Relaxed structures: amorphous Ta0.7B0.3O2.2 on GaN

The learned potential PET-MAD made the insulator by melting and quenching. DFT then relaxed each cell, the stacks only partly.

A periodic stack with two interfaces, and hydrogen caps where the channel is cut (B10Ga120H18N120O84Ta24), relaxed in r2SCAN:
376
Lattice="9.5674 5.5237 0 -9.5674 5.5237 0 0 0 46.0255" pbc="T T T"
Ga 1.506 2.735 -0.004
Ga 6.326 5.471 0.019
Ga -6.465 5.36 0.101
Ga -4.833 8.232 0.115
Ga -1.589 8.266 0.082
Ga 4.813 8.264 0.06
Ga -0.052 11.016 0.14
N -1.648 4.588 0.553
N 1.535 4.598 0.587
N 4.695 4.585 0.606
N -6.457 7.281 0.591
N -3.201 7.323 0.618
N 0.044 7.367 0.58
N -0.059 1.816 0.682
N -4.797 4.591 0.679
N 6.395 7.303 0.656
N 3.256 7.365 0.715
N -1.658 10.088 0.702
N 1.485 10.064 0.754
Ga -1.601 4.602 2.538
Ga -0.012 1.843 2.607
Ga -4.778 4.601 2.607
Ga 1.587 4.612 2.553
Ga 4.767 4.616 2.574
Ga 7.963 4.601 2.623
Ga -6.4 7.35 2.582
Ga -3.185 7.35 2.59
Ga 0.022 7.367 2.553
Ga 3.195 7.369 2.61
Ga 6.385 7.358 2.591
Ga 1.577 10.111 2.641
N 0 0 3.237
N -4.784 2.762 3.237
N -1.595 2.762 3.237
N 1.595 2.762 3.237
N 4.784 2.762 3.237
N -6.378 5.524 3.237
N -3.189 5.524 3.237
N 0 5.524 3.237
N 3.189 5.524 3.237
N 6.378 5.524 3.237
N -1.595 8.286 3.237
N 1.595 8.286 3.237
Ga 0 0 5.194
Ga -4.784 2.762 5.194
Ga -1.595 2.762 5.194
Ga 1.595 2.762 5.194
Ga 4.784 2.762 5.194
Ga -6.378 5.524 5.194
Ga -3.189 5.524 5.194
Ga 0 5.524 5.194
Ga 3.189 5.524 5.194
Ga 6.378 5.524 5.194
Ga -1.595 8.286 5.194
Ga 1.595 8.286 5.194
N -3.189 1.841 5.835
N 0 1.841 5.835
N 3.189 1.841 5.835
N -7.973 4.603 5.835
N -4.784 4.603 5.835
N -1.595 4.603 5.835
N 1.595 4.603 5.835
N 4.784 4.603 5.835
N 7.973 4.603 5.835
N -3.189 7.365 5.835
N 0 7.365 5.835
N 3.189 7.365 5.835
Ga -3.189 1.841 7.791
Ga 0 1.841 7.791
Ga 3.189 1.841 7.791
Ga -7.973 4.603 7.791
Ga -4.784 4.603 7.791
Ga -1.595 4.603 7.791
Ga 1.595 4.603 7.791
Ga 4.784 4.603 7.791
Ga 7.973 4.603 7.791
Ga -3.189 7.365 7.791
Ga 0 7.365 7.791
Ga 3.189 7.365 7.791
N 0 0 8.432
N -4.784 2.762 8.432
N -1.595 2.762 8.432
N 1.595 2.762 8.432
N 4.784 2.762 8.432
N -6.378 5.524 8.432
N -3.189 5.524 8.432
N 0 5.524 8.432
N 3.189 5.524 8.432
N 6.378 5.524 8.432
N -1.595 8.286 8.432
N 1.595 8.286 8.432
Ga 0 0 10.389
Ga -4.784 2.762 10.389
Ga -1.595 2.762 10.389
Ga 1.595 2.762 10.389
Ga 4.784 2.762 10.389
Ga -6.378 5.524 10.389
Ga -3.189 5.524 10.389
Ga 0 5.524 10.389
Ga 3.189 5.524 10.389
Ga 6.378 5.524 10.389
Ga -1.595 8.286 10.389
Ga 1.595 8.286 10.389
N -3.189 1.841 11.029
N 0 1.841 11.029
N 3.189 1.841 11.029
N -7.973 4.603 11.029
N -4.784 4.603 11.029
N -1.595 4.603 11.029
N 1.595 4.603 11.029
N 4.784 4.603 11.029
N 7.973 4.603 11.029
N -3.189 7.365 11.029
N 0 7.365 11.029
N 3.189 7.365 11.029
H -3.189 1.841 12.049
H 0 1.841 12.049
H 3.189 1.841 12.049
H -7.973 4.603 12.049
H -1.595 4.603 12.049
H 4.784 4.603 12.049
H -3.189 7.365 12.049
H 0 7.365 12.049
H 3.189 7.365 12.049
H -3.189 1.841 16.009
H 0 1.841 16.009
H 3.189 1.841 16.009
H -7.973 4.603 16.009
H -1.595 4.603 16.009
H 4.784 4.603 16.009
H -3.189 7.365 16.009
H 0 7.365 16.009
H 3.189 7.365 16.009
N -3.189 1.841 17.029
N 0 1.841 17.029
N 3.189 1.841 17.029
N -7.973 4.603 17.029
N -4.784 4.603 17.029
N -1.595 4.603 17.029
N 1.595 4.603 17.029
N 4.784 4.603 17.029
N 7.973 4.603 17.029
N -3.189 7.365 17.029
N 0 7.365 17.029
N 3.189 7.365 17.029
Ga 0 0 17.669
Ga -4.784 2.762 17.669
Ga -1.595 2.762 17.669
Ga 1.595 2.762 17.669
Ga 4.784 2.762 17.669
Ga -6.378 5.524 17.669
Ga -3.189 5.524 17.669
Ga 0 5.524 17.669
Ga 3.189 5.524 17.669
Ga 6.378 5.524 17.669
Ga -1.595 8.286 17.669
Ga 1.595 8.286 17.669
N 0 0 19.626
N -4.784 2.762 19.626
N -1.595 2.762 19.626
N 1.595 2.762 19.626
N 4.784 2.762 19.626
N -6.378 5.524 19.626
N -3.189 5.524 19.626
N 0 5.524 19.626
N 3.189 5.524 19.626
N 6.378 5.524 19.626
N -1.595 8.286 19.626
N 1.595 8.286 19.626
Ga -3.189 1.841 20.266
Ga 0 1.841 20.266
Ga 3.189 1.841 20.266
Ga -7.973 4.603 20.266
Ga -4.784 4.603 20.266
Ga -1.595 4.603 20.266
Ga 1.595 4.603 20.266
Ga 4.784 4.603 20.266
Ga 7.973 4.603 20.266
Ga -3.189 7.365 20.266
Ga 0 7.365 20.266
Ga 3.189 7.365 20.266
N -3.189 1.841 22.223
N 0 1.841 22.223
N 3.189 1.841 22.223
N -7.973 4.603 22.223
N -4.784 4.603 22.223
N -1.595 4.603 22.223
N 1.595 4.603 22.223
N 4.784 4.603 22.223
N 7.973 4.603 22.223
N -3.189 7.365 22.223
N 0 7.365 22.223
N 3.189 7.365 22.223
Ga 0 0 22.863
Ga -4.784 2.762 22.863
Ga -1.595 2.762 22.863
Ga 1.595 2.762 22.863
Ga 4.784 2.762 22.863
Ga -6.378 5.524 22.863
Ga -3.189 5.524 22.863
Ga 0 5.524 22.863
Ga 3.189 5.524 22.863
Ga 6.378 5.524 22.863
Ga -1.595 8.286 22.863
Ga 1.595 8.286 22.863
N 0 0 24.82
N -4.784 2.762 24.82
N -1.595 2.762 24.82
N 1.595 2.762 24.82
N 4.784 2.762 24.82
N -6.378 5.524 24.82
N -3.189 5.524 24.82
N 0 5.524 24.82
N 3.189 5.524 24.82
N 6.378 5.524 24.82
N -1.595 8.286 24.82
N 1.595 8.286 24.82
Ga -7.974 4.623 25.423
Ga -6.367 7.366 25.443
Ga -0.009 7.359 25.428
Ga -3.191 1.849 25.487
Ga 0 1.828 25.453
Ga -4.781 4.612 25.467
Ga -1.58 4.594 25.451
Ga 1.593 4.615 25.473
Ga 4.775 4.61 25.485
Ga 7.981 4.617 25.475
Ga -3.19 7.364 25.476
Ga 3.218 7.37 25.471
N -7.942 4.647 27.338
N 0.038 1.797 27.375
N 3.246 1.874 27.369
N -1.525 4.573 27.386
N 7.997 4.648 27.441
N -4.736 4.685 27.411
N 1.6 4.654 27.436
N 0.005 7.38 27.36
N 3.283 7.433 27.446
N -3.178 1.87 27.45
N 4.759 4.643 27.459
N -3.159 7.379 27.471
Ga 1.63 8.328 27.821
Ga 1.619 2.773 27.94
Ga -3.085 5.507 28.014
Ga -6.363 5.564 28.025
Ga -1.554 8.32 28.014
Ga -1.533 2.727 28.057
Ga 4.781 2.793 28.06
Ga -9.506 5.512 28.114
Ga 0.002 5.559 28.08
Ga 3.169 5.595 28.116
Ga 6.378 5.562 28.058
Ga -4.694 2.882 28.154
O 1.358 8.373 29.64
O 1.645 2.512 29.702
O -1.341 2.275 29.793
O -6.611 5.646 29.826
O 4.965 2.955 29.936
O -4.416 3.43 29.899
O -2.647 5.103 29.865
O 6.253 5.341 29.898
O -0.254 5.888 29.909
O 2.709 5.948 29.901
O -1.63 8.553 29.882
O 0.362 10.576 30
B 0.695 9.318 30.439
B -3.812 4.461 30.52
B -1.349 5.333 30.706
B -0.685 2.703 30.891
Ta 1.889 1.159 30.992
Ta 6.8 3.956 30.958
Ta 1.629 6.869 31.088
B -4.972 8.017 31.191
O -0.938 4.019 31.357
O 0.163 1.899 31.602
O 3.41 2.128 31.664
O -4.162 5.062 31.667
O 0.589 8.727 31.684
O -1.622 6.161 31.87
O -3.834 8.123 32.02
O 2.909 7.785 32.189
O 7.647 4.909 32.334
O 1.015 5.692 32.347
O -7.745 5.359 32.547
Ta -3.31 6.179 33.115
Ta -0.522 4.923 33.345
Ta 2.128 9.163 33.287
B 8.315 5.115 33.544
O -2.416 4.672 33.809
O -0.784 0.831 33.947
O 0.308 3.362 33.886
O -5.011 6.476 33.856
O -2.393 7.317 34.284
O 0.94 8.293 34.346
O -1.057 9.635 34.367
O 2.447 1.899 34.472
O -0.291 6.066 34.745
O -6.375 4.159 34.774
B -5.929 6.798 34.786
Ta 0.59 1.735 34.857
Ta -0.817 7.954 35.305
O -8.417 5.684 36.065
O -5.707 6.387 36.069
O -0.059 2.699 36.335
Ta -6.824 4.876 36.55
O -2.183 8.861 36.471
O 0.132 7.533 36.876
O 2.501 8.66 37.226
O 1.597 5.2 37.545
Ta 0.579 3.574 37.876
O 2.229 2.545 37.95
Ta 1.758 7.051 38.055
O -4.347 8.074 38.167
Ta -2.699 9.418 38.151
O -0.792 4.911 38.33
O -6.083 5.457 38.392
O 5.534 5.251 38.459
O 8.201 5.096 38.621
O 3.394 6.677 38.882
Ta -5.844 7.514 38.969
O -0.114 2.408 39.154
O -1.958 7.953 39.168
O -4.489 2.937 39.261
O -3.383 5.424 39.388
Ta -1.71 6.119 39.433
O 0.811 7.534 39.579
O 6.947 6.952 39.717
Ta -5.122 4.491 39.919
Ta 5.059 6.478 39.923
Ta -0.895 0.883 40.09
O 3.508 3.543 40.051
O 0.504 10.492 40.159
O 2.853 9.166 40.46
O -5.428 6.524 40.665
B 4.384 3.859 41.046
O 5.365 4.751 40.982
Ta 1.042 8.972 41.022
O -1.009 6.016 41.113
O 3.402 6.28 41.441
O 0.252 1.81 41.609
O 5.632 7.461 41.729
O -4.467 4.601 41.841
O 7.922 5.769 41.769
O -0.848 8.856 41.903
O -1.74 3.765 41.958
O 1.168 4.487 42.138
O 4.215 3.068 42.213
O -2.962 7.172 42.258
O 0.915 7.257 42.318
O 1.62 9.849 42.601
Ta -4.657 6.449 42.674
Ta -0.102 3.139 42.78
Ta 2.237 5.886 42.756
Ta -1.06 7.036 42.773
Ta -3.381 3.199 42.882
Ta 8.024 4.711 43.282
O -6.418 5.988 43.39
B 4.132 3.501 43.528
B -7.093 4.792 43.522
O 3.474 4.606 43.926
O -1.723 2.69 44.103
O -3.704 5.411 44.069
O -0.594 5.752 44.086
O 6.475 5.138 44.213
O -1.471 8.368 44.231
O -4.479 2.682 44.297
O 1.017 2.837 44.273
O 9.344 5.442 44.306
O -4.851 8.04 44.28
O 2.136 6.648 44.566
O -6.866 4.095 44.675
Ga -3.269 5.491 45.921
Ga -0.053 5.544 45.92
Ga 3.092 5.568 45.924
Ga 1.736 8.232 45.901
Ga -1.622 2.709 45.973

A periodic stack with two interfaces, and hydrogen caps where the channel is cut (B10Ga120H18N120O84Ta24), relaxed in r2SCAN:
376
Lattice="9.5674 5.5237 0 -9.5674 5.5237 0 0 0 47.0872" pbc="T T T"
Ga -0.012 0.048 0.002
Ga -3.194 5.522 0.029
Ga -0.003 5.529 0.026
Ga -4.786 8.283 0.008
Ga -1.607 2.635 0.081
Ga -4.759 2.787 0.056
Ga 1.566 2.764 0.06
Ga -6.374 5.54 0.123
Ga 3.199 5.503 0.071
N 7.948 4.601 0.535
N 3.179 1.875 0.643
N -1.583 4.547 0.58
N -3.205 7.361 0.645
N -0.025 7.386 0.572
N 3.174 7.367 0.555
N -7.983 4.611 0.686
N -4.778 4.622 0.7
N 1.596 4.62 0.658
N 4.774 4.597 0.682
N 6.332 7.328 0.706
N 0.036 1.846 0.753
Ga 7.963 4.604 2.535
Ga 0.008 1.837 2.646
Ga 3.19 1.852 2.602
Ga -4.78 4.607 2.624
Ga -1.593 4.591 2.579
Ga 1.597 4.603 2.613
Ga 4.789 4.603 2.601
Ga 6.371 7.349 2.617
Ga -3.191 7.37 2.589
Ga -0.007 7.378 2.561
Ga 3.185 7.368 2.574
Ga 1.588 10.129 2.606
N 0 0 3.237
N -4.784 2.762 3.237
N -1.595 2.762 3.237
N 1.595 2.762 3.237
N 4.784 2.762 3.237
N -6.378 5.524 3.237
N -3.189 5.524 3.237
N 0 5.524 3.237
N 3.189 5.524 3.237
N 6.378 5.524 3.237
N -1.595 8.286 3.237
N 1.595 8.286 3.237
Ga 0 0 5.194
Ga -4.784 2.762 5.194
Ga -1.595 2.762 5.194
Ga 1.595 2.762 5.194
Ga 4.784 2.762 5.194
Ga -6.378 5.524 5.194
Ga -3.189 5.524 5.194
Ga 0 5.524 5.194
Ga 3.189 5.524 5.194
Ga 6.378 5.524 5.194
Ga -1.595 8.286 5.194
Ga 1.595 8.286 5.194
N -3.189 1.841 5.835
N 0 1.841 5.835
N 3.189 1.841 5.835
N -7.973 4.603 5.835
N -4.784 4.603 5.835
N -1.595 4.603 5.835
N 1.595 4.603 5.835
N 4.784 4.603 5.835
N 7.973 4.603 5.835
N -3.189 7.365 5.835
N 0 7.365 5.835
N 3.189 7.365 5.835
Ga -3.189 1.841 7.791
Ga 0 1.841 7.791
Ga 3.189 1.841 7.791
Ga -7.973 4.603 7.791
Ga -4.784 4.603 7.791
Ga -1.595 4.603 7.791
Ga 1.595 4.603 7.791
Ga 4.784 4.603 7.791
Ga 7.973 4.603 7.791
Ga -3.189 7.365 7.791
Ga 0 7.365 7.791
Ga 3.189 7.365 7.791
N 0 0 8.432
N -4.784 2.762 8.432
N -1.595 2.762 8.432
N 1.595 2.762 8.432
N 4.784 2.762 8.432
N -6.378 5.524 8.432
N -3.189 5.524 8.432
N 0 5.524 8.432
N 3.189 5.524 8.432
N 6.378 5.524 8.432
N -1.595 8.286 8.432
N 1.595 8.286 8.432
Ga 0 0 10.389
Ga -4.784 2.762 10.389
Ga -1.595 2.762 10.389
Ga 1.595 2.762 10.389
Ga 4.784 2.762 10.389
Ga -6.378 5.524 10.389
Ga -3.189 5.524 10.389
Ga 0 5.524 10.389
Ga 3.189 5.524 10.389
Ga 6.378 5.524 10.389
Ga -1.595 8.286 10.389
Ga 1.595 8.286 10.389
N -3.189 1.841 11.029
N 0 1.841 11.029
N 3.189 1.841 11.029
N -7.973 4.603 11.029
N -4.784 4.603 11.029
N -1.595 4.603 11.029
N 1.595 4.603 11.029
N 4.784 4.603 11.029
N 7.973 4.603 11.029
N -3.189 7.365 11.029
N 0 7.365 11.029
N 3.189 7.365 11.029
H -3.189 1.841 12.049
H 0 1.841 12.049
H 3.189 1.841 12.049
H -7.973 4.603 12.049
H -1.595 4.603 12.049
H 4.784 4.603 12.049
H -3.189 7.365 12.049
H 0 7.365 12.049
H 3.189 7.365 12.049
H -3.189 1.841 16.009
H 0 1.841 16.009
H 3.189 1.841 16.009
H -7.973 4.603 16.009
H -1.595 4.603 16.009
H 4.784 4.603 16.009
H -3.189 7.365 16.009
H 0 7.365 16.009
H 3.189 7.365 16.009
N -3.189 1.841 17.029
N 0 1.841 17.029
N 3.189 1.841 17.029
N -7.973 4.603 17.029
N -4.784 4.603 17.029
N -1.595 4.603 17.029
N 1.595 4.603 17.029
N 4.784 4.603 17.029
N 7.973 4.603 17.029
N -3.189 7.365 17.029
N 0 7.365 17.029
N 3.189 7.365 17.029
Ga 0 0 17.669
Ga -4.784 2.762 17.669
Ga -1.595 2.762 17.669
Ga 1.595 2.762 17.669
Ga 4.784 2.762 17.669
Ga -6.378 5.524 17.669
Ga -3.189 5.524 17.669
Ga 0 5.524 17.669
Ga 3.189 5.524 17.669
Ga 6.378 5.524 17.669
Ga -1.595 8.286 17.669
Ga 1.595 8.286 17.669
N 0 0 19.626
N -4.784 2.762 19.626
N -1.595 2.762 19.626
N 1.595 2.762 19.626
N 4.784 2.762 19.626
N -6.378 5.524 19.626
N -3.189 5.524 19.626
N 0 5.524 19.626
N 3.189 5.524 19.626
N 6.378 5.524 19.626
N -1.595 8.286 19.626
N 1.595 8.286 19.626
Ga -3.189 1.841 20.266
Ga 0 1.841 20.266
Ga 3.189 1.841 20.266
Ga -7.973 4.603 20.266
Ga -4.784 4.603 20.266
Ga -1.595 4.603 20.266
Ga 1.595 4.603 20.266
Ga 4.784 4.603 20.266
Ga 7.973 4.603 20.266
Ga -3.189 7.365 20.266
Ga 0 7.365 20.266
Ga 3.189 7.365 20.266
N -3.189 1.841 22.223
N 0 1.841 22.223
N 3.189 1.841 22.223
N -7.973 4.603 22.223
N -4.784 4.603 22.223
N -1.595 4.603 22.223
N 1.595 4.603 22.223
N 4.784 4.603 22.223
N 7.973 4.603 22.223
N -3.189 7.365 22.223
N 0 7.365 22.223
N 3.189 7.365 22.223
Ga 0 0 22.863
Ga -4.784 2.762 22.863
Ga -1.595 2.762 22.863
Ga 1.595 2.762 22.863
Ga 4.784 2.762 22.863
Ga -6.378 5.524 22.863
Ga -3.189 5.524 22.863
Ga 0 5.524 22.863
Ga 3.189 5.524 22.863
Ga 6.378 5.524 22.863
Ga -1.595 8.286 22.863
Ga 1.595 8.286 22.863
N 0 0 24.82
N -4.784 2.762 24.82
N -1.595 2.762 24.82
N 1.595 2.762 24.82
N 4.784 2.762 24.82
N -6.378 5.524 24.82
N -3.189 5.524 24.82
N 0 5.524 24.82
N 3.189 5.524 24.82
N 6.378 5.524 24.82
N -1.595 8.286 24.82
N 1.595 8.286 24.82
Ga -1.59 4.614 25.426
Ga 4.767 4.601 25.438
Ga -1.588 10.12 25.423
Ga 0.012 1.847 25.462
Ga 3.195 1.847 25.45
Ga -4.78 4.597 25.454
Ga 1.601 4.61 25.492
Ga -3.176 7.36 25.539
Ga 0.004 7.38 25.47
Ga 3.183 7.372 25.495
Ga 6.364 7.351 25.478
Ga 1.582 10.115 25.488
N 4.726 4.606 27.346
N -1.567 10.139 27.305
N 0.018 1.903 27.434
N -4.781 4.571 27.372
N -1.567 4.601 27.354
N -6.353 7.372 27.371
N 0.015 7.399 27.377
N 3.188 7.399 27.44
N 1.611 4.631 27.459
N 6.365 7.304 27.522
N 1.557 10.129 27.458
N -3.147 7.327 27.581
Ga -1.623 2.787 27.893
Ga -6.374 5.523 27.925
Ga -0.045 0.032 28.036
Ga 6.384 5.387 27.986
Ga -0.003 5.567 28
Ga 1.648 2.785 28.071
Ga 4.793 2.802 28.068
Ga -3.168 5.412 28.102
Ga 3.209 5.559 28.086
Ga 4.768 8.286 28.134
Ga 1.569 8.283 28.15
Ga -1.519 8.384 28.159
O 6.348 4.151 29.382
O -3.097 4.225 29.574
O -0.579 0.357 29.744
O -6.272 5.419 29.727
O -0.263 5.864 29.756
O -0.623 8.76 29.789
O 1.933 2.698 29.882
O 4.356 2.721 29.945
O 3.508 5.77 29.904
O 1.768 7.941 30.001
O 4.643 8.319 30.06
B -4.135 3.924 30.429
B 3.091 2.407 30.479
O -2.364 7.33 30.946
Ta -3.434 8.772 31.028
Ta -0.17 7.209 31.08
Ta 3.044 7.043 31.198
Ta -0.514 10.421 31.351
O -4.477 4.678 31.495
O -8.179 5.114 31.604
Ta -6.345 5.396 31.569
O -6.39 7.273 31.699
O 7.168 4.537 31.842
O 1.481 6.397 31.911
O -0.149 8.724 32.254
O -0.89 0.904 32.456
O 3.158 8.643 32.542
O -0.946 6.064 32.565
O 5.117 3.23 32.737
O 4.068 5.975 32.662
B -0.524 2.078 32.956
O -1.426 3.149 33.051
O 0.733 2.271 33.459
O -6.14 5.177 33.63
B -6.351 3.781 33.716
Ta 4.407 4.554 33.774
Ta -1.077 4.832 33.848
O 2.93 3.676 34.427
O 0.521 4.682 34.71
O 3.089 8.966 35.051
Ta 1.304 2.886 35.173
O -2.181 5.515 35.206
O 5.422 4.962 35.32
O -7.575 6.592 35.549
Ta -6.284 5.282 35.749
O -4.595 6.01 35.782
O -0.565 2.503 35.873
O -2.762 8.344 36.298
O 8.16 5.33 36.515
Ta -2.899 6.558 36.625
O 1.961 3.42 36.93
Ta 6.471 4.755 36.934
Ta -1.431 1.7 37.312
B 3.207 3.454 37.448
O 4.036 2.377 37.53
O -6.298 5.056 37.636
O 6.308 6.58 37.551
O -1.394 6.129 37.748
O 3.711 4.682 37.901
O -1.843 3.419 38.284
O -3.727 5.954 38.38
O -0.16 1.212 38.483
O 6.495 3.923 38.695
B 2.984 5.36 38.849
Ta -5.759 6.449 38.884
O 3.255 6.667 39.055
O 2.092 1.532 39.165
Ta -2.024 5 39.209
B 0.755 1.303 39.591
O 2.051 4.687 39.605
B 2.787 7.454 40.07
O -4.925 7.922 40.199
O -8.894 5.564 40.323
O 0.297 2.419 40.443
O -1.621 7.53 40.434
O -3.263 4.426 40.481
O -0.472 5.176 40.495
O -5.696 5.467 40.485
O 1.47 7.389 40.467
Ta -3.088 8.989 40.535
O 3.686 8.288 40.646
B 4.057 3.39 40.989
O 7.635 4.828 40.989
Ta 1.119 3.93 41.093
O 4.882 4.471 41.109
Ta -4.907 4.1 41.546
Ta -0.118 7.045 41.476
O 2.859 3.272 41.617
Ta -0.243 10.684 41.84
O 0.067 8.859 42.264
O 1.252 5.571 42.49
O -3.249 8.212 42.463
O -3.849 2.876 42.644
O -1.292 0.906 42.904
O -6.294 4.215 42.944
O 0.652 3.223 42.973
O -3.826 5.433 42.978
O -1.174 6.497 43.009
O -8.439 5.957 43.06
Ta -2.756 7.058 43.813
Ta -3.269 3.87 44.121
Ta -0.289 1.742 44.23
O -1.472 3.442 44.234
Ta 1.449 4.592 44.191
Ta -7.448 4.739 44.313
B 4.619 4.43 45.103
O 3.213 4.94 45.056
O 4.735 3.074 45.237
O -1.957 8.092 45.164
O 1.693 8.687 45.223
O 1.211 2.921 45.295
O 5.561 5.362 45.279
O -3.082 5.599 45.277
O 0.397 5.572 45.273
O -9.048 5.706 45.315
O -4.317 3.062 45.401
O -6.247 5.616 45.369
O -1.514 1.494 45.69
Ga 6.359 5.56 46.952
Ga -1.648 8.277 46.972
Ga 1.573 8.333 47.037
